Relaxed structures from a DFT study of interstitial H at the 30° Shockley partial in Si (Fd-3m)

They can include metastable forms and reference structures, such as a clean host or a free molecule. Learned potentials proposed many of the starting structures, and made any amorphous part.

The defect in the dipole's cell (HSi576, charge +1), relaxed in r2SCAN:
577
Lattice="20.5541 -18.8822 0.9265 19.5229 18.8822 -0.7957 0 0 15.3992" pbc="T T T"
Si 11.992 9.025 -0.321
Si 27.566 9.827 -0.265
Si 16.501 5.886 -0.152
Si 25.382 6.671 -0.176
Si 25.362 9.02 -0.184
Si 14.233 9.802 -0.204
Si 14.259 12.169 -0.185
Si 16.552 3.531 -0.086
Si 23.227 3.53 -0.073
Si 23.173 5.882 -0.126
Si 18.726 6.665 -0.124
Si 18.708 9.021 -0.139
Si 20.931 9.804 -0.134
Si 20.94 12.161 -0.105
Si 16.502 12.94 -0.118
Si 23.159 12.948 -0.131
Si 16.565 15.298 -0.054
Si 23.194 15.304 -0.065
Si 21.02 2.74 -0.047
Si 18.804 16.103 -0.018
Si 12.38 -0.409 0.14
Si 18.916 -0.397 0.081
Si 14.552 0.389 0.067
Si 21.12 0.387 0.06
Si 25.756 -2.747 0.25
Si 12.422 -2.776 0.266
Si 28.079 -6.671 0.4
Si 10.287 -6.03 0.435
Si 10.283 -3.723 0.436
Si 30.302 -3.471 0.431
Si 30.313 -5.857 0.499
Si 8.048 -6.724 0.556
Si 5.877 -2.773 0.671
Si 32.572 -2.779 0.802
Si 5.952 -0.392 0.85
Si 3.788 0.409 0.942
Si 39.559 -0.411 1.065
Si 37.368 0.398 1.099
Si 32.776 -0.447 1.228
Si 4.066 2.763 1.163
Si 6.334 3.529 1.244
Si 6.377 5.893 1.319
Si 33.081 3.667 1.38
Si 33.124 6.003 1.468
Si 8.626 6.645 1.518
Si 28.698 6.722 1.608
Si 28.687 9.06 1.632
Si 10.875 9.833 1.577
Si 9.186 -0.622 1.717
Si 10.95 2.694 1.68
Si 30.9 2.874 1.656
Si 13.136 5.878 1.679
Si 26.504 5.898 1.737
Si 15.358 9.026 1.735
Si 13.174 3.515 1.761
Si 26.547 3.545 1.786
Si 19.843 5.879 1.81
Si 15.368 6.664 1.758
Si 22.06 6.663 1.8
Si 22.038 9.016 1.787
Si 17.59 9.804 1.783
Si 24.254 9.799 1.75
Si 24.254 12.148 1.775
Si 17.609 12.163 1.812
Si 19.838 12.95 1.829
Si 28.835 -0.381 1.94
Si 24.48 0.391 1.937
Si 17.681 2.743 1.862
Si 24.35 2.744 1.851
Si 19.898 3.525 1.867
Si 19.888 15.307 1.901
Si 22.113 16.105 1.884
Si 15.598 -0.399 2.041
Si 22.274 -0.4 1.976
Si 11.247 0.368 2.037
Si 17.803 0.391 2.003
Si 17.973 -16.114 2.08
Si 20.199 -15.317 2.078
Si 20.243 -12.958 2.149
Si 20.179 -3.533 2.112
Si 15.726 -2.752 2.128
Si 22.396 -2.752 2.117
Si 22.473 -12.177 2.167
Si 15.826 -12.142 2.2
Si 15.824 -9.794 2.229
Si 22.487 -9.817 2.196
Si 18.042 -9.018 2.191
Si 24.72 -9.041 2.243
Si 18.017 -6.666 2.179
Si 24.707 -6.679 2.221
Si 13.57 -5.901 2.243
Si 20.235 -5.887 2.169
Si 13.527 -3.548 2.192
Si 26.897 -3.53 2.216
Si 11.384 -9.055 2.348
Si 26.939 -5.893 2.299
Si 9.169 -2.881 2.328
Si 29.122 -2.711 2.294
Si 30.9 0.611 2.264
Si 29.199 -9.856 2.401
Si 11.374 -6.718 2.372
Si 31.446 -6.668 2.46
Si 6.942 -5.955 2.5
Si 6.961 -3.617 2.546
Si 33.699 -5.923 2.66
Si 33.733 -3.557 2.729
Si 7.256 0.366 2.698
Si 36.021 -2.809 2.812
Si 2.718 -0.408 2.86
Si 0.527 0.399 2.912
Si 36.367 -0.449 3.039
Si 34.118 -0.046 3.124
H 34.018 1.572 3.197
Si 7.478 2.706 3.151
Si 34.208 3.156 3.328
Si 32.019 6.735 3.428
Si 9.748 3.432 3.536
Si 29.784 3.722 3.543
Si 9.753 5.823 3.477
Si 29.783 6.031 3.545
Si 11.992 9.025 3.532
Si 11.988 6.645 3.577
Si 14.231 9.806 3.649
Si 27.581 9.813 3.585
Si 14.319 2.736 3.727
Si 27.649 2.768 3.713
Si 16.495 5.882 3.699
Si 23.182 5.882 3.722
Si 18.722 6.663 3.727
Si 25.392 6.675 3.671
Si 18.707 9.02 3.71
Si 25.368 9.025 3.665
Si 20.931 9.805 3.715
Si 14.254 12.174 3.676
Si 20.946 12.163 3.742
Si 16.497 12.943 3.741
Si 23.168 12.95 3.716
Si 27.699 0.401 3.836
Si 21.028 2.741 3.8
Si 16.545 3.524 3.766
Si 23.235 3.528 3.775
Si 16.551 15.301 3.825
Si 23.216 15.307 3.78
Si 18.789 16.103 3.84
Si 18.958 -0.395 3.919
Si 25.526 -0.4 3.91
Si 14.44 0.386 3.948
Si 21.163 0.389 3.898
Si 21.279 -16.116 3.997
Si 16.96 -15.27 4.047
Si 23.521 -15.321 4.022
Si 19.058 -2.748 4.027
Si 12.227 -0.427 4.047
Si 23.576 -12.963 4.096
Si 16.934 -12.912 4.114
Si 19.157 -12.15 4.086
Si 19.152 -9.797 4.115
Si 21.376 -9.025 4.118
Si 21.353 -6.67 4.103
Si 16.904 -5.887 4.105
Si 23.578 -5.896 4.131
Si 16.849 -3.536 4.052
Si 23.524 -3.54 4.065
Si 12.415 -2.772 4.123
Si 25.744 -2.747 4.104
Si 25.818 -12.189 4.161
Si 12.506 -9.817 4.246
Si 25.841 -9.823 4.182
Si 14.714 -9.021 4.165
Si 14.693 -6.673 4.156
Si 28.081 -9.047 4.299
Si 28.085 -6.668 4.25
Si 10.243 -5.909 4.293
Si 30.324 -5.858 4.348
Si 10.224 -3.549 4.3
Si 30.322 -3.474 4.284
Si 8.045 -6.723 4.408
Si 5.918 -2.792 4.513
Si 6.133 -0.43 4.636
Si 32.604 -2.787 4.666
Si 3.925 0.391 4.745
Si 30.937 0.612 4.714
Si 39.499 -0.41 4.96
Si 37.307 0.399 5.041
Si 4.085 2.755 5.003
Si 32.946 -0.462 5.093
Si 6.348 3.519 5.077
Si 6.385 5.887 5.16
Si 33.1 3.68 5.329
Si 33.132 6.013 5.346
Si 30.921 2.866 5.372
Si 8.631 6.643 5.363
Si 10.874 9.836 5.429
Si 10.923 2.68 5.545
Si 13.127 5.867 5.533
Si 28.694 6.726 5.509
Si 28.686 9.063 5.506
Si 13.159 3.499 5.615
Si 26.541 3.548 5.64
Si 26.498 5.9 5.594
Si 15.362 6.657 5.608
Si 22.062 6.663 5.646
Si 15.357 9.019 5.584
Si 22.038 9.015 5.635
Si 17.59 9.799 5.632
Si 24.253 9.797 5.6
Si 24.25 12.145 5.63
Si 28.985 -0.36 5.69
Si 17.686 2.744 5.708
Si 24.344 2.745 5.71
Si 19.901 3.526 5.714
Si 19.846 5.88 5.657
Si 17.614 12.158 5.661
Si 19.842 12.949 5.675
Si 19.896 15.306 5.744
Si 22.123 16.106 5.724
Si 15.633 -0.399 5.846
Si 17.83 0.393 5.824
Si 24.446 0.391 5.832
Si 20.192 -15.315 5.938
Si 22.249 -0.401 5.854
Si 17.963 -16.114 5.975
Si 20.239 -12.956 6.007
Si 22.47 -12.171 6.021
Si 22.488 -9.812 6.048
Si 18.043 -9.016 6.046
Si 18.015 -6.665 6.034
Si 20.233 -5.887 6.022
Si 13.534 -3.552 6.041
Si 20.176 -3.534 5.965
Si 15.731 -2.752 5.969
Si 22.392 -2.753 5.971
Si 11.09 0.349 5.987
Si 15.833 -12.136 6.06
Si 15.826 -9.789 6.083
Si 24.722 -9.034 6.095
Si 24.714 -6.67 6.071
Si 13.576 -5.904 6.086
Si 26.949 -5.881 6.146
Si 26.914 -3.512 6.063
Si 29.15 -2.693 6.134
Si 11.384 -9.058 6.177
Si 11.377 -6.722 6.173
Si 29.2 -9.857 6.25
Si 31.443 -6.665 6.317
Si 9.143 -2.871 6.306
Si 6.936 -5.958 6.355
Si 6.943 -3.621 6.425
Si 33.691 -5.915 6.522
Si 33.732 -3.549 6.61
Si 35.992 -2.774 6.678
Si 2.781 -0.407 6.657
Si 0.589 0.399 6.725
Si 7.09 0.394 6.651
Si 36.157 -0.41 6.943
Si 9.141 -0.619 6.961
Si 7.449 2.724 7.021
Si 33.955 0.419 7.061
Si 34.17 2.784 7.183
Si 9.746 5.828 7.331
Si 32.018 6.746 7.295
Si 9.733 3.441 7.392
Si 29.848 3.548 7.385
Si 29.828 5.911 7.389
Si 11.984 6.646 7.428
Si 11.992 9.025 7.38
Si 27.566 9.827 7.436
Si 16.501 5.885 7.548
Si 25.382 6.671 7.524
Si 25.362 9.02 7.515
Si 14.233 9.802 7.498
Si 14.261 12.168 7.521
Si 27.851 0.42 7.633
Si 14.332 2.736 7.574
Si 27.658 2.765 7.557
Si 16.552 3.53 7.614
Si 23.227 3.53 7.627
Si 23.173 5.882 7.574
Si 18.727 6.664 7.576
Si 18.708 9.02 7.561
Si 20.931 9.804 7.565
Si 20.94 12.161 7.595
Si 16.501 12.947 7.584
Si 23.159 12.948 7.568
Si 23.194 15.304 7.634
Si 25.637 -0.397 7.73
Si 21.02 2.74 7.652
Si 16.561 15.306 7.659
Si 18.802 16.104 7.683
Si 21.294 -16.115 7.843
Si 12.38 -0.41 7.84
Si 18.916 -0.397 7.78
Si 14.553 0.389 7.767
Si 21.121 0.387 7.76
Si 16.867 -15.307 7.91
Si 23.533 -15.323 7.862
Si 23.583 -12.963 7.94
Si 19.136 -12.168 7.94
Si 16.841 -3.533 7.905
Si 23.531 -3.535 7.912
Si 19.049 -2.749 7.878
Si 16.913 -12.95 7.97
Si 25.826 -12.193 8.005
Si 19.148 -9.811 7.966
Si 25.845 -9.824 8.03
Si 14.708 -9.023 8.02
Si 21.372 -9.03 7.97
Si 14.683 -6.674 8.01
Si 21.355 -6.672 7.953
Si 16.894 -5.886 7.958
Si 23.582 -5.893 7.98
Si 12.422 -2.776 7.966
Si 25.757 -2.746 7.951
Si 12.489 -9.795 8.104
Si 28.084 -9.043 8.147
Si 28.087 -6.662 8.101
Si 10.287 -6.03 8.137
Si 10.283 -3.723 8.136
Si 30.326 -3.447 8.141
Si 30.322 -5.839 8.202
Si 8.048 -6.724 8.256
Si 5.877 -2.773 8.371
Si 32.596 -2.721 8.527
Si 5.953 -0.392 8.549
Si 3.788 0.409 8.641
Si 39.555 -0.411 8.768
Si 37.365 0.397 8.824
Si 4.066 2.764 8.863
Si 6.334 3.53 8.943
Si 32.819 -0.38 8.992
Si 6.377 5.894 9.018
Si 33.112 3.613 9.143
Si 33.135 5.954 9.184
Si 8.627 6.646 9.217
Si 28.697 6.721 9.311
Si 28.687 9.059 9.332
Si 10.875 9.837 9.277
Si 9.186 -0.622 9.416
Si 10.95 2.694 9.379
Si 30.906 2.873 9.354
Si 13.137 5.877 9.379
Si 26.504 5.897 9.438
Si 15.359 9.024 9.435
Si 24.253 9.799 9.45
Si 13.175 3.515 9.46
Si 26.548 3.544 9.489
Si 19.844 5.879 9.51
Si 15.369 6.663 9.457
Si 22.06 6.663 9.5
Si 22.038 9.016 9.487
Si 17.59 9.805 9.482
Si 24.254 12.148 9.475
Si 17.609 12.164 9.511
Si 19.837 12.95 9.528
Si 28.829 -0.38 9.642
Si 24.48 0.391 9.637
Si 17.681 2.743 9.562
Si 24.35 2.744 9.551
Si 19.899 3.525 9.567
Si 19.888 15.307 9.6
Si 22.113 16.106 9.583
Si 15.598 -0.398 9.741
Si 22.274 -0.401 9.675
Si 11.247 0.368 9.736
Si 17.804 0.391 9.703
Si 17.969 -16.116 9.801
Si 20.194 -15.317 9.78
Si 20.178 -3.534 9.812
Si 15.726 -2.751 9.828
Si 22.395 -2.753 9.816
Si 20.242 -12.96 9.852
Si 22.472 -12.177 9.868
Si 15.822 -12.15 9.909
Si 15.823 -9.801 9.932
Si 22.487 -9.818 9.897
Si 18.039 -9.022 9.893
Si 24.72 -9.04 9.943
Si 18.016 -6.669 9.879
Si 24.708 -6.678 9.921
Si 13.57 -5.9 9.944
Si 20.234 -5.888 9.869
Si 13.527 -3.548 9.892
Si 26.9 -3.529 9.917
Si 26.939 -5.892 9.999
Si 9.168 -2.88 10.027
Si 29.124 -2.707 9.997
Si 30.888 0.614 9.965
Si 29.2 -9.854 10.101
Si 11.383 -9.052 10.056
Si 11.373 -6.716 10.075
Si 31.45 -6.663 10.16
Si 6.942 -5.955 10.2
Si 6.96 -3.617 10.246
Si 33.699 -5.91 10.359
Si 33.745 -3.545 10.433
Si 7.256 0.366 10.397
Si 36.012 -2.777 10.515
Si 2.718 -0.408 10.559
Si 0.528 0.398 10.612
Si 36.29 -0.423 10.738
Si 34.128 0.383 10.836
Si 7.478 2.706 10.851
Si 34.202 2.765 11.013
Si 32.026 6.721 11.127
Si 9.748 3.432 11.235
Si 29.79 3.719 11.244
Si 9.753 5.823 11.176
Si 29.787 6.027 11.245
Si 11.993 9.025 11.23
Si 11.988 6.645 11.276
Si 14.232 9.806 11.347
Si 27.58 9.812 11.285
Si 14.319 2.736 11.427
Si 27.653 2.768 11.414
Si 16.496 5.881 11.399
Si 23.182 5.882 11.422
Si 18.722 6.663 11.426
Si 25.392 6.675 11.371
Si 18.708 9.019 11.409
Si 25.367 9.024 11.364
Si 20.931 9.805 11.414
Si 14.254 12.174 11.369
Si 20.946 12.163 11.442
Si 16.495 12.948 11.438
Si 23.168 12.95 11.416
Si 27.695 0.4 11.538
Si 21.028 2.741 11.5
Si 16.545 3.524 11.466
Si 23.236 3.528 11.475
Si 16.549 15.308 11.513
Si 23.216 15.307 11.479
Si 18.788 16.103 11.539
Si 18.958 -0.395 11.618
Si 25.523 -0.4 11.611
Si 14.44 0.387 11.648
Si 21.163 0.389 11.598
Si 21.278 -16.116 11.697
Si 16.884 -15.31 11.746
Si 23.52 -15.321 11.722
Si 19.057 -2.748 11.726
Si 12.226 -0.426 11.747
Si 16.92 -12.954 11.812
Si 23.577 -12.962 11.795
Si 19.139 -12.169 11.785
Si 19.146 -9.812 11.814
Si 21.37 -9.032 11.818
Si 21.35 -6.676 11.802
Si 16.903 -5.889 11.805
Si 23.575 -5.898 11.83
Si 16.849 -3.537 11.752
Si 23.522 -3.542 11.763
Si 12.415 -2.771 11.823
Si 25.742 -2.748 11.802
Si 25.819 -12.188 11.86
Si 12.509 -9.828 11.946
Si 25.843 -9.821 11.882
Si 14.713 -9.023 11.865
Si 14.693 -6.674 11.856
Si 28.09 -6.663 11.949
Si 28.084 -9.043 11.998
Si 10.241 -5.905 11.993
Si 30.329 -5.846 12.045
Si 10.223 -3.546 12
Si 30.341 -3.458 11.982
Si 8.045 -6.723 12.108
Si 5.918 -2.792 12.213
Si 6.133 -0.43 12.336
Si 32.625 -2.739 12.351
Si 3.926 0.391 12.444
Si 30.933 0.61 12.421
Si 32.982 -0.408 12.728
Si 39.495 -0.411 12.656
Si 37.304 0.396 12.718
Si 4.085 2.755 12.702
Si 6.347 3.519 12.776
Si 6.385 5.886 12.859
Si 33.13 3.615 12.956
Si 33.142 5.955 13.026
Si 30.932 2.863 13.073
Si 8.631 6.643 13.062
Si 10.874 9.835 13.126
Si 10.923 2.68 13.244
Si 13.127 5.867 13.232
Si 28.694 6.724 13.206
Si 28.687 9.061 13.206
Si 13.159 3.5 13.315
Si 26.542 3.547 13.338
Si 26.499 5.9 13.294
Si 15.362 6.657 13.307
Si 22.062 6.663 13.346
Si 15.356 9.019 13.282
Si 22.038 9.015 13.335
Si 17.59 9.799 13.331
Si 24.252 9.797 13.299
Si 24.25 12.145 13.329
Si 28.985 -0.362 13.391
Si 17.686 2.744 13.408
Si 24.346 2.745 13.41
Si 19.901 3.526 13.414
Si 19.846 5.88 13.357
Si 17.613 12.158 13.355
Si 19.842 12.948 13.375
Si 19.896 15.306 13.441
Si 22.124 16.106 13.423
Si 15.633 -0.399 13.545
Si 17.83 0.393 13.523
Si 24.445 0.391 13.533
Si 20.185 -15.317 13.635
Si 22.249 -0.402 13.555
Si 17.958 -16.117 13.652
Si 20.237 -12.959 13.703
Si 22.467 -12.173 13.72
Si 15.826 -12.148 13.749
Si 22.487 -9.814 13.746
Si 18.04 -9.021 13.743
Si 18.014 -6.669 13.733
Si 20.231 -5.889 13.721
Si 13.534 -3.552 13.74
Si 20.175 -3.535 13.664
Si 15.731 -2.752 13.669
Si 22.391 -2.754 13.67
Si 11.09 0.35 13.687
Si 15.824 -9.8 13.78
Si 24.721 -9.035 13.794
Si 24.713 -6.672 13.769
Si 13.575 -5.903 13.785
Si 26.947 -5.884 13.844
Si 26.911 -3.516 13.76
Si 29.145 -2.697 13.825
Si 29.2 -9.857 13.949
Si 11.383 -9.056 13.869
Si 11.377 -6.721 13.87
Si 31.442 -6.666 14.012
Si 9.142 -2.87 14.006
Si 6.935 -5.958 14.055
Si 6.943 -3.621 14.125
Si 33.69 -5.915 14.213
Si 33.73 -3.551 14.284
Si 35.99 -2.777 14.372
Si 2.781 -0.407 14.356
Si 0.589 0.398 14.419
Si 7.09 0.395 14.351
Si 36.156 -0.412 14.624
Si 9.141 -0.618 14.662
Si 33.955 0.413 14.742
Si 7.448 2.724 14.721
Si 34.167 2.78 14.862
Si 9.745 5.828 15.03
Si 32.018 6.743 14.956
Si 9.733 3.441 15.092
Si 29.85 3.546 15.077
Si 29.829 5.91 15.087
Si 11.984 6.646 15.127
Si 27.852 0.419 15.331
Si 14.332 2.736 15.273
Si 27.66 2.765 15.256
Si 25.638 -0.397 15.431
Si 21.294 -16.116 15.537
Si 16.864 -15.31 15.592
Si 23.533 -15.324 15.561
Si 23.582 -12.965 15.638
Si 19.135 -12.169 15.636
Si 16.841 -3.533 15.603
Si 23.531 -3.536 15.611
Si 19.049 -2.749 15.578
Si 16.911 -12.952 15.66
Si 25.824 -12.196 15.704
Si 19.147 -9.812 15.663
Si 25.843 -9.828 15.729
Si 14.708 -9.024 15.713
Si 21.372 -9.03 15.668
Si 14.683 -6.675 15.708
Si 21.355 -6.673 15.651
Si 16.894 -5.887 15.656
Si 23.582 -5.893 15.679
Si 12.49 -9.797 15.79
Si 28.08 -9.049 15.846
